Relaxed structures: amorphous SiO2/HfO2 with an oxide layer of 50% Ge and 50% Tb

Each slab has the added oxide between SiO2 below and HfO2 above. Learned potentials melted, quenched and relaxed it. DFT then relaxed only its middle, for up to 12 steps.

A slab (Ge4Hf24O110Si24Tb4), relaxed in r2SCAN:
166
Lattice="10.5 0 0 0 10.5 0 0 0 29" pbc="T T F"
O 7.487 4.775 5.099
O 4.785 4.361 5.209
O 6.222 2.207 5.372
O 9.976 4.324 5.533
O 2.153 3.563 5.569
O 9.567 6.902 5.565
Si 6.265 3.812 5.658
O 1.538 8.068 5.785
O 0.274 1.742 5.859
Si 8.825 5.439 5.862
O 6.051 10.086 5.932
O 8.296 1.01 6.025
O 9.984 9.557 5.954
Si 0.625 3.317 6.103
Si 3.409 4.463 6.092
O 2.889 5.972 6.113
O 4.306 8.141 6.189
Si 10.488 8.053 6.303
Si 9.77 0.587 6.446
Si 6.728 1.001 6.355
Si 2.859 7.511 6.553
Si 5.507 8.925 6.935
O 6.395 3.799 7.278
O 8.242 5.737 7.349
O 6.797 7.999 7.373
O 3.838 4.085 7.626
O 0.604 3.731 7.657
O 6.477 1.127 7.983
O 0.049 7.833 7.954
O 9.853 0.628 8.053
O 2.609 7.785 8.137
Si 7.15 6.618 8.166
Si 5.287 4.387 8.288
O 4.895 9.647 8.253
O 5.663 5.964 8.354
Si 1.268 7.806 9.032
Si 5.813 0.183 9.096
Si 0.861 3.519 9.25
Si 9.966 1.033 9.576
O 0.832 1.939 9.664
O 7.643 6.864 9.703
O 5.144 3.866 9.798
O 2.173 4.223 9.895
O 6.938 9.829 9.925
O 8.713 1.958 9.958
O 10.069 4.198 9.973
O 1.042 6.509 9.952
O 1.44 9.031 10.076
O 5.004 1.039 10.215
O 7.54 4.003 10.625
O 9.848 10.326 10.623
Si 8.968 3.333 10.756
Si 2.027 5.555 10.832
O 3.427 6.404 10.994
Si 6.031 4.11 11.113
O 5.04 8.579 11.131
Si 7.462 6.577 11.296
Si 6.48 9.297 11.381
Si 0.533 9.514 11.355
O 6.063 5.683 11.631
Si 5.22 1.297 11.808
O 8.674 5.884 12.015
O 5.641 2.854 12.098
Ge 4.032 7.572 12.103
O 7.316 8.078 12.052
O 1.371 0.167 12.185
O 9.505 2.976 12.231
O 6.298 0.14 12.316
O 1.484 5.274 12.293
O 0.047 8.373 12.33
O 3.866 0.973 12.625
O 3.067 8.853 12.868
Si 2.715 10.422 13.012
Tb 10.385 6.383 13.093
O 4.487 6.922 13.711
Si 9.449 2.914 13.827
O 0.297 2.142 14.385
O 8.086 2.314 14.377
O 9.609 4.442 14.409
O 2.419 0.2 14.632
O 1.549 7.562 14.807
Ge 3.277 7.243 15.048
O 8.855 7.143 15.095
Ge 0.907 0.831 15.286
Tb 6.488 7.723 15.347
O 10.24 10.067 15.652
O 3.371 5.737 15.92
O 4.243 8.451 15.878
O 7.08 9.804 15.93
Hf 8.768 5.194 16.047
Hf 10.478 8.02 15.984
Tb 7.074 1.617 16.083
O 6.833 5.605 16.151
O 4.989 1.53 16.408
O 0.117 6.013 16.561
Tb 3.709 0.022 16.92
O 1.393 1.066 16.985
O 8.37 3.397 17.299
O 1.306 8.838 17.473
O 6.813 7.765 17.605
O 9.164 8.665 17.65
Hf 3.476 4.978 17.707
Ge 7.252 9.607 17.715
O 8.421 0.618 17.782
O 1.708 3.849 17.771
O 5.222 3.87 17.813
Hf 10.37 10.402 17.968
O 5.468 9.836 18.136
O 8.715 5.802 18.168
Hf 6.626 5.378 18.269
Hf 0.345 5.344 18.446
O 4.779 6.368 18.431
O 2.164 6.29 18.576
O 3.376 1.38 18.95
O 10.434 1.527 19.178
Hf 8.499 2.492 19.175
O 6.773 1.538 19.335
Hf 1.74 2.527 19.269
Hf 5.069 2.478 19.274
Hf 1.688 8.077 19.321
Hf 5.388 8.105 19.265
Hf 8.616 7.55 19.37
O 7.065 3.997 19.731
O 0.01 6.851 19.703
O 3.492 8.898 19.681
O 7.299 9.204 19.652
O 0.13 9.424 19.75
O 3.437 3.891 19.754
O 10.435 3.922 19.768
O 6.888 6.651 19.868
O 1.751 2.808 21.395
O 5.253 2.805 21.394
O 8.748 2.807 21.393
O 1.755 8.058 21.399
O 5.248 8.056 21.393
O 8.75 8.056 21.396
O 1.75 0.086 21.591
O 5.249 0.084 21.592
O 8.75 0.083 21.59
O 1.751 5.336 21.59
O 5.251 5.333 21.588
O 8.751 5.335 21.59
Hf 0 4.223 21.877
Hf 3.501 4.221 21.876
Hf 7 4.221 21.877
Hf 0 9.473 21.881
Hf 3.499 9.471 21.881
Hf 6.998 9.472 21.878
Hf 1.75 1.559 22.98
Hf 5.25 1.559 22.981
Hf 8.749 1.559 22.978
Hf 1.752 6.807 22.982
Hf 5.251 6.808 22.978
Hf 8.751 6.808 22.981
O -0.001 0.414 23.405
O 3.498 0.412 23.407
O 7 0.413 23.402
O 3.501 2.854 23.352
O 7 2.856 23.354
O 10.497 2.855 23.351
O 0.002 5.662 23.404
O 3.502 5.66 23.403
O 7.001 5.662 23.402
O -0.001 8.104 23.356
O 3.504 8.103 23.358
O 6.998 8.105 23.352

A slab (Ge4Hf24O110Si24Tb4), relaxed in r2SCAN:
166
Lattice="10.5 0 0 0 10.5 0 0 0 29" pbc="T T F"
O 8.751 1.072 5.288
O 0.899 1.515 5.405
O 9.747 3.645 5.496
O 7.981 8.925 5.566
O 6.188 0.344 5.766
O 3.649 1.097 5.82
O 9.071 6.394 5.772
Si 9.928 2.061 5.876
Si 7.746 10.481 6.006
O 7.373 4.471 6.145
Si 8.949 4.845 6.277
Si 2.13 1.106 6.404
Si 8.864 7.868 6.447
O 10.311 8.581 6.527
Si 5.07 1.144 6.619
O 5.533 2.681 6.785
O 1.906 10.106 6.98
Si 6.373 3.944 7.295
O 9.815 1.931 7.505
O 2.064 2.247 7.537
O 8.029 0.079 7.611
O 5.334 5.141 7.636
Si 0.784 9.171 7.663
O 9.45 4.824 7.835
O 8.181 7.773 7.932
O 4.922 0.519 8.119
O 1.421 7.861 8.349
Si 9.256 0.728 8.444
O 7.304 3.575 8.589
O 10.433 10.126 8.676
O 3.167 4.187 8.785
Si 4.35 5.271 8.905
Si 2.384 2.801 9
O 3.718 6.763 8.984
Si 8.497 4.574 9.122
Si 7.961 7.463 9.467
O 7.715 5.897 9.595
Si 2.182 7.153 9.565
Si 4.704 0.835 9.69
O 8.741 1.332 9.818
O 3.396 1.789 9.791
O 1.164 3.135 9.979
O 1.331 5.829 10.072
O 6.087 1.502 10.223
O 9.499 4.312 10.349
O 5.102 4.924 10.317
O 6.803 8.185 10.383
O 9.159 8.187 10.36
Si 0.591 4.499 10.649
O 2.065 8.322 10.673
O 4.462 10.06 10.66
Si 7.534 1.255 10.883
Si 7.992 8.786 11.375
O 7.71 10.331 11.63
Si 5.068 4.853 11.936
O 7.825 2.367 11.964
Si 1.607 8.706 12.187
O 0.723 4.484 12.284
Si 4.329 9.993 12.282
O 3.955 3.777 12.421
O 4.733 6.358 12.47
O 6.526 4.524 12.582
O 0.469 9.862 12.598
O 4.426 1.021 12.828
O 8.331 8.056 12.766
O 2.963 9.341 12.773
O 1.146 7.368 12.865
O 5.43 8.932 12.904
O 1.683 2.148 13.023
Si 7.54 3.397 13.159
Ge 3.416 2.367 13.347
Ge 0.201 3.146 13.437
O 9.03 4.054 13.444
Si 5.128 7.466 13.573
Ge 0.585 0.223 14.145
O 9.926 1.623 14.082
Tb 0.144 6.134 14.116
O 6.558 7.048 14.339
Si 7.859 8.061 14.299
O 6.94 2.665 14.472
O 4.128 7.469 14.791
O 2.102 0.288 14.938
O 3.739 2.666 15.012
O 0.68 3.99 14.964
O 7.712 9.461 15.041
O 8.947 7.22 15.202
O 1.708 6.309 15.549
O 10.252 10.018 15.631
Tb 8.287 1.732 15.875
O 8.585 4.014 16.165
O 4.909 4.842 16.349
Tb 7.066 5.609 16.333
Hf 3.415 6.414 16.278
Ge 10.296 4.065 16.506
Hf 4.657 2.782 16.715
Hf 8.851 9.008 16.773
Tb 1.869 9.904 16.88
O 3.764 0.754 17.335
O 10.47 2.509 17.277
O 7.421 7.649 17.343
O 3.316 8.198 17.266
O 7.863 0.174 17.411
O 0.036 5.505 17.4
O 6.546 2.691 17.608
O 0.043 8.387 17.834
O 3.545 2.993 18.344
O 3.359 5.95 18.382
O 7.032 5.437 18.52
O 0.159 0.358 18.668
O 5.754 9.158 19.123
Hf 3.53 7.883 19.206
Hf 7.072 0.156 19.303
Hf 3.542 0.949 19.268
Hf 0.005 2.337 19.295
Hf 7.061 7.414 19.283
O 2.463 9.645 19.286
Hf 7.08 3.639 19.382
O 9.225 4.049 19.431
Hf 0.011 5.629 19.373
O 1.372 4.16 19.617
Hf 0.095 9.168 19.625
O 8.492 9.219 19.57
Hf 3.449 4.485 19.665
O 5.428 1.343 19.916
O 8.519 1.707 19.902
O 1.841 1.717 20.023
O 8.948 6.831 19.985
O 5.181 6.912 20.011
O 1.583 7.195 19.951
O 5.313 4.006 20.097
O 0.02 0.258 21.585
O 3.521 0.253 21.583
O 7.025 0.252 21.584
O 0.028 5.509 21.59
O 3.52 5.501 21.588
O 7.021 5.502 21.585
O 0.023 2.786 21.776
O 3.522 2.779 21.78
O 7.024 2.779 21.779
O 0.024 8.034 21.779
O 3.523 8.028 21.782
O 7.024 8.028 21.78
Hf 1.771 1.667 22.066
Hf 5.272 1.665 22.067
Hf 8.775 1.666 22.069
Hf 1.773 6.915 22.074
Hf 5.273 6.915 22.071
Hf 8.775 6.917 22.07
Hf 7.024 4.25 23.169
Hf 0.024 4.252 23.171
Hf 3.522 4.25 23.171
Hf 0.024 9.504 23.169
Hf 3.524 9.502 23.168
Hf 7.025 9.501 23.169
O 1.771 0.296 23.538
O 5.273 0.294 23.54
O 8.771 0.295 23.544
O 5.271 5.543 23.543
O 8.77 5.544 23.541
O 1.771 3.102 23.595
O 5.274 3.102 23.593
O 8.775 3.103 23.597
O 1.773 5.545 23.55
O 1.773 8.355 23.598
O 5.274 8.353 23.594
O 8.775 8.353 23.596

A slab (Ge4Hf24O110Si24Tb4), relaxed in r2SCAN:
166
Lattice="10.5 0 0 0 10.5 0 0 0 30" pbc="T T F"
O 8.5 3.417 5.291
O 6.526 1.433 5.809
Si 7.221 2.867 6.21
O 3.839 0.305 6.379
O 5.876 3.805 6.423
Si 9.366 3.855 6.68
Si 5.399 0.698 6.775
O 9.153 5.465 6.833
O 0.466 3.497 6.9
O 6.089 9.77 7.043
O 1.533 9.385 7.23
Si 2.679 0.043 7.527
O 3.312 3.668 7.524
O 8.234 2.994 7.563
O 7.688 7.738 7.621
Si 4.943 3.433 7.734
O 1.906 1.447 7.758
Si 1.785 3.06 7.825
O 5.182 1.82 7.966
Si 8.811 6.591 7.954
O 10.291 7.312 8.146
Si 6.584 8.789 8.21
Si 1.046 8.331 8.409
O 5.242 8.067 8.833
O 5.672 4.279 8.914
O 2.461 7.602 8.852
O 3.459 9.999 8.873
O 8.081 5.749 9.151
O 1.367 3.552 9.322
O 7.314 9.8 9.259
Si 3.756 8.474 9.404
O 0.505 9.265 9.623
O 8.856 0.795 10.533
Si 5.924 3.609 10.48
Si 7.993 9.959 10.655
O 4.477 2.887 10.816
Si 7.772 6.002 10.816
Si 1.129 3.342 10.885
O 3.854 8.498 10.985
O 8.991 8.722 10.995
Si 0.07 8.985 11.126
O 6.609 4.929 11.155
O 2.107 2.105 11.256
O 6.843 2.533 11.331
O 10.232 2.703 11.38
O 6.976 7.314 11.426
O 1.156 4.843 11.506
O 0.707 7.553 11.489
O 9.191 5.831 11.668
Si 9.743 1.235 11.797
Si 3.579 1.967 11.864
O 6.969 9.913 11.891
Si 0.273 6.088 12.082
O 0.211 10.363 12.071
O 3.887 0.37 12.188
Si 3.921 9.219 12.426
Si 6.796 8.444 12.594
O 8.83 1.359 13.137
O 3.523 2.866 13.2
O 2.679 8.572 13.246
O 5.273 8.613 13.159
Hf 7.035 2.473 13.331
O 3.517 5.651 13.545
O 0.784 6.29 13.628
O 7.903 8.214 13.762
Ge 2.405 6.967 14.037
O 5.599 3.981 14.097
Si 3.963 4.165 14.07
O 6.056 1.003 14.17
O 1.049 1.828 14.329
Tb 10.082 0.375 14.843
O 8.011 3.451 14.769
Si 8.643 7.915 15.209
O 10.052 8.718 15.378
O 8.781 6.34 15.481
Ge 5.133 0.793 15.617
O 3.415 0.956 15.585
O 3.391 3.882 15.569
O 2.529 7.442 15.658
Hf 1.977 2.317 15.882
Si 8.895 2.961 16.071
O 8.79 1.387 16.177
O 10.415 3.624 16.159
O 7.606 8.561 16.304
Tb 6.066 4.22 16.375
O 5.106 9.703 16.462
O 5.608 1.994 16.82
O 1.022 0.724 16.853
O 5.398 6.562 16.875
Ge 6.008 8.236 16.858
Hf 9.665 5.435 17.03
Tb 1.505 8.747 17.008
O 8.136 3.891 17.209
O 0.568 6.786 17.519
O 8.513 6.397 18.355
O 2.655 2.28 18.499
O 5.494 4.361 18.48
Tb 4.532 1.037 18.614
O 5.846 8.294 18.606
O 10.485 9.574 18.675
O 10.492 4.569 18.792
O 2.91 7.524 18.754
O 2.772 10.095 18.764
O 2.97 4.993 18.892
Hf 1.131 0.918 18.956
Hf 4.669 6.327 18.966
O 6.703 0.318 19.068
O 9.682 1.723 19.135
Hf 1.379 6.116 19.224
Ge 8.105 1.157 19.654
Si 8.012 6.394 19.845
O 6.464 6.042 19.971
O 4.7 2.502 20.307
Hf 2.907 3.538 20.323
Hf 6.112 3.928 20.331
O 7.834 2.737 20.391
Hf 10.006 3.557 20.411
Hf 2.945 8.869 20.397
Hf 6.251 9.07 20.408
O 1.176 2.419 20.535
O 8.205 7.896 20.462
Hf 10.062 8.953 20.457
O 1.083 7.658 20.553
O 4.64 7.752 20.65
O 8.593 5.218 20.828
O 4.633 10.268 20.777
O 1.204 4.937 20.937
O 4.464 5.011 20.921
O 1.167 10.279 20.878
O 8.377 10.394 20.888
O 2.935 9.143 22.544
O 6.434 9.147 22.548
O 2.933 3.891 22.553
O 6.43 3.895 22.556
O 9.936 3.899 22.551
O 9.934 9.148 22.552
O 2.936 1.17 22.746
O 6.436 1.174 22.741
O 9.936 1.175 22.738
O 2.934 6.417 22.74
O 6.436 6.421 22.743
O 9.933 6.426 22.749
Hf 1.185 0.057 23.03
Hf 4.686 0.056 23.03
Hf 8.186 0.058 23.031
Hf 1.181 5.306 23.035
Hf 4.684 5.302 23.034
Hf 8.185 5.309 23.037
Hf 2.935 2.64 24.137
Hf 6.436 2.64 24.136
Hf 9.936 2.642 24.133
Hf 2.936 7.89 24.128
Hf 6.435 7.893 24.131
Hf 9.935 7.896 24.137
O 1.181 3.934 24.509
O 4.68 3.935 24.513
O 8.187 3.934 24.507
O 1.187 9.186 24.503
O 4.684 9.185 24.502
O 8.184 9.187 24.505
O 1.183 1.492 24.559
O 4.688 1.493 24.558
O 8.186 1.492 24.559
O 1.187 6.744 24.56
O 4.685 6.744 24.554
O 8.183 6.745 24.565

A slab (Ge4Hf24O110Si24Tb4), relaxed in r2SCAN:
166
Lattice="10.5 0 0 0 10.5 0 0 0 29" pbc="T T F"
O 1.021 2.878 5.178
O 8.848 3.365 5.157
O 9.662 0.844 5.308
O 3.728 3.622 5.343
O 8.934 8.699 5.305
O 1.872 5.429 5.364
O 8.555 5.945 5.387
O 5.6 1.878 5.646
O 6.349 4.383 5.639
Si 10.038 2.383 5.697
Si 2.183 3.877 5.773
Si 7.954 4.515 5.904
O 3.03 7.819 5.992
Si 8.817 10.15 6.04
Si 5.149 3.364 6.091
Si 9.135 7.288 6.106
O 4.617 9.996 6.16
O 7.244 10.468 6.157
Si 1.817 6.752 6.32
O 0.26 7.228 6.284
Si 5.798 0.552 6.536
Si 4.233 8.568 6.827
O 5.679 7.827 7.022
O 10.024 2.492 7.325
O 2.139 3.711 7.394
O 8.171 4.303 7.519
O 8.223 7.359 7.465
O 9.385 9.998 7.541
O 4.959 3.397 7.719
O 2.187 6.271 7.831
O 5.723 0.973 8.118
Si 6.803 7.678 8.191
Si 9.48 3.697 8.267
O 3.749 8.803 8.341
O 1.15 9.013 8.338
O 0.044 4.913 8.37
Si 1.66 4.864 8.426
Si 10.202 9.527 8.822
Si 5.3 2.334 8.907
O 6.266 6.475 9.162
Si 2.456 8.814 9.273
O 7.056 8.91 9.268
O 9.299 3.127 9.746
O 9.503 8.304 9.681
O 6.524 2.958 9.796
O 10.318 0.235 9.9
O 2.179 4.565 9.9
O 4.107 2.071 9.987
O 2.327 7.49 10.19
O 2.597 10.039 10.299
Si 8.127 8.626 10.504
Si 6.084 6.556 10.771
Si 9.561 3.157 11.325
Si 6.531 3.533 11.311
O 4.68 7.131 11.293
O 7.393 7.407 11.34
O 6.136 5.078 11.384
Si 10.001 0.167 11.515
Si 1.903 4.47 11.494
Si 3.943 2.143 11.629
Si 3.083 7.232 11.605
O 8.596 9.781 11.554
O 0.295 4.143 11.722
O 8.058 3.495 11.939
Si 2.443 10.035 11.919
O 9.762 1.702 11.95
O 2.842 3.27 12.009
O 5.458 2.602 12.133
O 2.402 5.864 12.168
O 3.416 0.776 12.319
O 0.854 10.179 12.257
O 2.9 8.578 12.5
O 6.559 0.304 13.985
Tb 7.612 2.16 14.102
O 9.098 0.175 14.164
O 6.626 4.146 14.273
Tb 7.535 6.179 14.433
O 6.427 8.176 14.522
O 9.055 7.96 14.582
Ge 7.646 9.553 14.561
O 9.893 2.68 14.925
O 3.825 6.089 15.386
O 3.549 2.635 15.52
O 1.012 6.739 15.61
Tb 4.965 4.254 15.708
O 9.114 5.369 15.705
Ge 10.288 7.917 15.842
Hf 9.707 0.776 16.014
Ge 10.135 3.995 16.05
Hf 4.938 7.883 16.042
O 3.296 8.989 15.999
O 0.564 9.548 16.133
O 7.862 1.976 16.285
O 6.445 6.184 16.295
O 8.112 9.716 16.29
O 1.322 4.18 16.513
O 0.819 1.473 16.999
Hf 2.397 6.055 16.957
Hf 2.589 2.479 17.14
Ge 2.133 9.508 17.255
O 9.513 7.698 17.511
O 5.704 9.107 17.611
O 3.165 0.49 17.732
O 9.412 3.809 17.717
O 3.645 4.271 17.694
O 4.164 6.972 17.691
O 5.55 2.273 17.896
Tb 8.045 5.826 17.851
O 1.805 7.832 17.855
O 9.16 0.599 18.014
Hf 7.637 2.24 18.216
Hf 7.799 9.322 18.242
O 6.88 4.178 18.753
O 1.256 5.751 18.83
O 1.111 9.725 18.903
Hf 4.855 0.58 19.018
O 7.075 7.496 18.958
O 6.885 0.458 19.067
O 1.364 2.63 19.193
Hf 0.244 7.72 19.239
Hf 0.215 0.977 19.251
Hf 4.944 3.977 19.259
Hf 5.115 7.635 19.283
Hf 0.136 4.22 19.374
O 4.022 2.279 19.845
O 9.195 2.411 19.813
O 9.388 5.908 19.751
O 9.229 9.138 19.777
O 4.135 9.323 19.813
O 4.34 5.814 19.877
O 0.023 0.598 21.428
O 5.275 0.601 21.448
O 0.023 4.093 21.432
O 5.273 4.1 21.447
O 0.023 7.599 21.43
O 5.276 7.595 21.446
O 2.747 0.597 21.635
O 7.994 0.594 21.631
O 2.749 4.094 21.637
O 7.994 4.096 21.625
O 2.75 7.599 21.636
O 7.995 7.594 21.622
Hf 3.865 2.345 21.933
Hf 9.112 2.346 21.91
Hf 3.866 5.847 21.93
Hf 9.114 5.845 21.91
Hf 3.864 9.348 21.929
Hf 9.112 9.345 21.909
Hf 1.271 0.595 23.018
Hf 6.53 0.593 23.029
Hf 1.275 4.092 23.02
Hf 6.531 4.095 23.026
Hf 1.274 7.596 23.017
Hf 6.532 7.592 23.025
O 5.236 2.349 23.406
O 7.679 2.346 23.443
O 10.48 2.345 23.385
O 2.421 5.845 23.447
O 5.235 5.846 23.406
O 7.679 5.845 23.441
O 10.482 5.846 23.384
O 5.235 9.348 23.401
O 7.678 9.339 23.443
O 10.479 9.351 23.383
O 2.422 2.342 23.454
O 2.42 9.345 23.45

A slab (Ge4Hf24O110Si24Tb4), relaxed in r2SCAN:
166
Lattice="10.5 0 0 0 10.5 0 0 0 29" pbc="T T F"
O 0.058 4.29 5.097
O 0.013 8.662 5.089
O 9.067 2.102 5.205
O 8.322 10.027 5.168
O 1.52 6.485 5.34
O 8.272 7.332 5.363
O 2.578 8.879 5.428
O 6.614 1.457 5.486
O 2.605 4.09 5.462
O 8.034 4.657 5.559
Si 9.034 8.709 5.738
Si 8.101 0.973 5.841
Si 9.26 3.594 5.766
Si 1.323 4.971 5.837
Si 1.286 8.006 5.817
O 4.25 2.17 5.946
O 4.821 10.1 5.852
O 4.728 7.453 5.983
Si 5.319 1.043 6.342
O 4.949 4.838 6.284
Si 3.943 8.838 6.279
Si 3.852 3.66 6.374
Si 8.076 6.075 6.366
Si 5.199 6.271 6.989
O 6.773 6.34 7.25
O 9.481 3.463 7.383
O 9.29 6.03 7.448
O 1.049 8.034 7.43
O 9.126 8.83 7.363
O 8.233 0.871 7.464
O 1.112 4.947 7.465
O 5.707 0.946 7.932
O 3.523 3.583 7.934
O 3.565 8.89 7.858
Si 10.117 4.784 8.087
O 4.507 6.543 8.436
Si 10.39 8.672 8.366
Si 7.152 0.854 8.683
O 1.491 1.993 8.711
O 0.401 10.13 8.869
Si 2.591 3.081 9.097
Si 3.97 7.915 9.1
O 7.513 2.192 9.526
O 10.302 4.666 9.648
O 9.975 7.785 9.627
O 7.297 10.067 9.604
Si 0.735 0.898 9.786
O 5.197 8.581 9.892
O 2.773 7.587 10.151
O 9.871 1.454 10.477
O 2.996 3.486 10.513
Si 6.566 9.013 10.602
O 1.933 0.575 10.831
O 7.53 7.75 10.77
Si 8.433 2.189 10.879
Si 9.152 7.687 11.044
Si 10 4.746 11.278
O 8.813 3.632 11.465
O 9.393 6.197 11.595
O 4.439 1.101 11.756
Si 3.061 7.691 11.778
O 7.349 1.55 11.928
O 3.533 9.218 11.929
Si 3.042 0.246 12.003
O 9.566 8.879 12.006
O 6.279 9.74 12.022
O 0.826 4.484 12.094
O 4.028 6.478 12.214
Si 5.962 0.792 12.388
Tb 2.912 4.401 12.532
O 1.743 7.588 12.767
O 2.223 0.377 13.393
O 10.294 1.343 13.649
Tb 0.146 9.579 13.691
O 5.755 1.257 13.914
O 5.099 4.163 13.866
Tb 5.609 6.494 14.013
O 2.703 3.085 14.268
O 7.582 6.028 14.354
Si 1.729 7.115 14.383
O 2.503 5.697 14.535
O 4.993 8.574 14.512
Ge 5.991 2.842 14.643
O 0.156 7.25 14.718
Ge 9.099 1.774 14.845
O 7.752 2.927 14.867
O 8.43 0.084 15.017
Hf 1.762 1.508 15.139
O 2.387 8.319 15.238
Ge 3.899 9.247 15.646
Hf 3.464 4.292 15.819
O 0.603 10.345 15.778
O 10.306 2.526 15.919
Tb 8.908 6.43 15.857
O 3.272 0.356 16.02
O 4.926 5.795 16.107
O 5.075 2.878 16.164
O 7.306 8.126 16.197
Ge 7.409 9.876 16.3
O 5.886 0.13 16.475
O 2.298 2.797 16.721
O 4.379 8.532 17.218
O 10.24 5.167 17.495
O 2.403 5.303 17.479
Hf 5.847 7.017 17.452
O 9.978 7.971 17.476
Hf 0.46 9.786 17.639
Hf 0.6 3.263 17.75
O 8.557 10.074 17.705
Hf 5.248 1.521 17.872
O 7.61 6.039 17.884
O 0.347 1.229 18.225
O 7.092 1.738 18.179
Hf 0.895 6.678 18.293
O 1.954 8.578 18.32
O 9.287 3.16 18.82
O 4.377 3.21 18.887
O 6.545 8.364 18.859
O 4.491 6.592 18.96
Hf 8.822 1.208 19.053
Hf 8.52 8.336 19.146
Hf 3.959 8.699 19.228
O 4.781 0.017 19.291
Hf 3.334 4.832 19.258
Hf 8.399 4.907 19.343
O 1.563 3.601 19.59
O 9.762 6.765 19.698
O 9.981 9.767 19.65
O 6.84 3.777 19.939
O 1.837 6.258 20.02
O 7.613 0.853 20.672
O 2.645 9.213 20.834
O 10.117 1.485 20.881
O 9.796 4.653 21.014
O 7.59 5.79 21.061
O 7.762 8.621 21.116
O 4.173 5.005 21.177
O 5.077 8.379 21.258
Hf 0.68 3.173 21.422
Hf 5.664 3.486 21.443
Hf 6.106 10.225 21.525
Hf 0.966 10.328 21.458
O 4.97 1.564 21.598
Hf 0.572 6.435 21.68
O 0.114 8.404 21.794
O 1.993 1.724 21.949
Hf 6.244 6.908 22.205
Hf 8.664 1.409 22.368
O 1.608 4.63 22.428
O 7.298 2.904 22.49
Hf 8.453 4.717 22.585
Hf 3.452 8.544 22.661
Hf 8.837 8.688 22.827
O 6.175 4.98 22.892
O 2.156 6.958 22.887
Hf 3.579 1.315 23.031
O 9.76 3.098 23.011
Hf 3.462 5.217 22.992
O 7.486 10.366 23.034
O 9.985 10.46 22.979
O 9.536 6.377 23.071
O 2.257 10.107 23.191
O 4.771 10.125 23.151
O 4.541 6.93 23.424
O 3.91 3.265 23.506
O 7.303 7.666 23.598
